Relaxed crystal structures

MoMn2C (Pnma), relaxed in r2SCAN:
{"group": "Pnma", "cell": {"a": 5.292, "b": 7.368, "c": 4.464}, "sites": [["Mo", "4c", 0.0326, 0.25, 0.8586], ["Mn", "8d", 0.1764, 0.0647, 0.3422], ["C", "4c", 0.8896, 0.25, 0.3841]]}

MoMn3Ga2C2 (P3m1), relaxed in r2SCAN:
{"group": "P3m1", "cell": {"a": 2.94, "c": 12.625}, "sites": [["C", "1a", 0, 0, 0], ["Mn", "1b", "1/3", "2/3", 0.0817], ["Ga", "1c", "2/3", "1/3", 0.2436], ["Mn", "1b", "1/3", "2/3", 0.4045], ["C", "1a", 0, 0, 0.4855], ["Mo", "1c", "2/3", "1/3", 0.5849], ["Ga", "1b", "1/3", "2/3", 0.7554], ["Mn", "1c", "2/3", "1/3", 0.9173]]}

MoMn3Al2C2 (P3m1), relaxed in r2SCAN:
{"group": "P3m1", "cell": {"a": 2.903, "c": 12.926}, "sites": [["C", "1a", 0, 0, 0], ["Mn", "1b", "1/3", "2/3", 0.0819], ["Al", "1c", "2/3", "1/3", 0.2442], ["Mn", "1b", "1/3", "2/3", 0.406], ["C", "1a", 0, 0, 0.4853], ["Mo", "1c", "2/3", "1/3", 0.5852], ["Al", "1b", "1/3", "2/3", 0.7539], ["Mn", "1c", "2/3", "1/3", 0.9162]]}

MoMn3Si2C2 (P3m1), relaxed in r2SCAN:
{"group": "P3m1", "cell": {"a": 2.95, "c": 11.851}, "sites": [["C", "1a", 0, 0, 0], ["Mn", "1b", "1/3", "2/3", 0.0867], ["Si", "1c", "2/3", "1/3", 0.244], ["Mn", "1b", "1/3", "2/3", 0.3989], ["C", "1a", 0, 0, 0.4835], ["Mo", "1c", "2/3", "1/3", 0.5915], ["Si", "1b", "1/3", "2/3", 0.7566], ["Mn", "1c", "2/3", "1/3", 0.9107]]}

Mo2Mn4Al3C3 (Cmcm), relaxed in r2SCAN:
{"group": "Cmcm", "cell": {"a": 8.722, "b": 5.083, "c": 12.944}, "sites": [["Mn", "16h", 0.3336, 0.3347, 0.0853], ["Mo", "8f", 0, 0.3333, 0.0933], ["Al", "4c", 0, 0.706, 0.25], ["Al", "8g", 0.313, 0.6438, 0.25], ["C", "4a", 0, 0, 0], ["C", "8e", 0.3313, 0, 0]]}

Ti3Mo2Mn4Al3C6 (Cmcm), relaxed in PBEsol:
{"group": "Cmcm", "cell": {"a": 8.771, "b": 5.066, "c": 17.29}, "sites": [["Mn", "16h", 0.3333, 0.3338, 0.129], ["Mo", "8f", 0, 0.3338, 0.1461], ["Al", "4c", 0, 0.9035, 0.25], ["Al", "8g", 0.2851, 0.0486, 0.25], ["Ti", "4a", 0, 0, 0], ["Ti", "8e", 0.3342, 0, 0], ["C", "8f", 0, 0.6667, 0.0756], ["C", "16h", 0.3336, 0.6671, 0.076]]}

Ti3Mo2Mn4Al3C6 (Cmcm), relaxed in r2SCAN:
{"group": "Cmcm", "cell": {"a": 8.888, "b": 5.134, "c": 17.731}, "sites": [["Mn", "16h", 0.3336, 0.3338, 0.13], ["Mo", "8f", 0, 0.3343, 0.1405], ["Al", "4c", 0, 0.9353, 0.25], ["Al", "8g", 0.3006, 0.0335, 0.25], ["Ti", "4a", 0, 0, 0], ["Ti", "8e", 0.3332, 0, 0], ["C", "8f", 0, 0.6665, 0.0737], ["C", "16h", 0.334, 0.667, 0.0741]]}

MoMn2C2 (Cmcm), relaxed in r2SCAN:
{"group": "Cmcm", "cell": {"a": 2.991, "b": 5.069, "c": 14.157}, "sites": [["Mo", "4c", 0, 0.1329, 0.25], ["Mn", "8f", 0, 0.1889, 0.5783], ["C", "8f", 0, 0.473, 0.1545]]}

Ti2MoMn2AlC4 (P-6m2), relaxed in r2SCAN:
{"group": "P-6m2", "cell": {"a": 2.968, "c": 13.968}, "sites": [["Mo", "1a", 0, 0, 0], ["C", "2h", "1/3", "2/3", 0.0939], ["Ti", "2i", "2/3", "1/3", 0.1847], ["C", "2g", 0, 0, 0.2815], ["Mn", "2h", "1/3", "2/3", 0.3498], ["Al", "1f", "2/3", "1/3", 0.5]]}

Mo2Mn4Ga3C3 (Cmcm), relaxed in r2SCAN:
{"group": "Cmcm", "cell": {"a": 8.962, "b": 5.161, "c": 12.776}, "sites": [["Mn", "16h", 0.3313, 0.3324, 0.0888], ["Mo", "8f", 0, 0.3287, 0.0869], ["Ga", "4c", 0, 0.682, 0.25], ["Ga", "8g", 0.3258, 0.6582, 0.25], ["C", "4a", 0, 0, 0], ["C", "8e", 0.3308, 0, 0]]}

Mo2Mn4Ga3C3 (Cmcm), no spin, relaxed in r2SCAN:
{"group": "Cmcm", "cell": {"a": 8.775, "b": 5.093, "c": 12.095}, "sites": [["Mn", "16h", 0.3345, 0.3326, 0.0778], ["Mo", "8f", 0, 0.3341, 0.1013], ["Ga", "4c", 0, 0.736, 0.25], ["Ga", "8g", 0.2991, 0.6318, 0.25], ["C", "4a", 0, 0, 0], ["C", "8e", 0.3307, 0, 0]]}

ScMo3Mn8Al6C6 (Cm), relaxed in r2SCAN:
{"group": "Cm", "cell": {"a": 5.107, "b": 8.83, "c": 12.822, "beta": 89.99}, "sites": [["Sc", "2a", 0.335, 0, 0.1116], ["Mn", "4b", 0.3361, 0.333, 0.0764], ["Al", "2a", 0.8118, 0, 0.2477], ["Al", "4b", 0.5964, 0.2617, 0.2475], ["Mo", "2a", 0.3301, 0, 0.39], ["Mn", "4b", 0.3323, 0.3329, 0.4136], ["C", "2a", 0.0061, 0, 0.492], ["C", "4b", -0.0023, 0.3339, 0.4928], ["Mo", "2a", 0.6671, 0, 0.5859], ["Mn", "4b", 0.6682, 0.3339, 0.579], ["Al", "2a", 0.2945, 0, 0.7445], ["Al", "4b", 0.3523, 0.3143, 0.7455], ["Mo", "2a", 0.6592, 0, 0.9045], ["Mn", "4b", 0.666, 0.3362, 0.9112], ["C", "2a", 0.9934, 0, -0.006], ["C", "4b", 0.003, 0.3286, -0.0057]]}

Sc2Mo3Mn4Ga3C6 (P-62m), relaxed in r2SCAN:
{"group": "P-62m", "cell": {"a": 5.261, "c": 9.008}, "sites": [["Sc", "2e", 0, 0, 0.2975], ["Mn", "4h", "1/3", "2/3", 0.2576], ["C", "6i", 0.3361, 0, 0.1439], ["Mo", "3f", 0.6698, 0, 0], ["Ga", "3g", 0.5345, 0, 0.5]]}

Sc2Mo3Mn4Al3C6 (P-62m), relaxed in r2SCAN:
{"group": "P-62m", "cell": {"a": 5.229, "c": 9.084}, "sites": [["Sc", "2e", 0, 0, 0.2975], ["Mn", "4h", "1/3", "2/3", 0.2549], ["C", "6i", 0.3414, 0, 0.1454], ["Mo", "3f", 0.6728, 0, 0], ["Al", "3g", 0.5111, 0, 0.5]]}
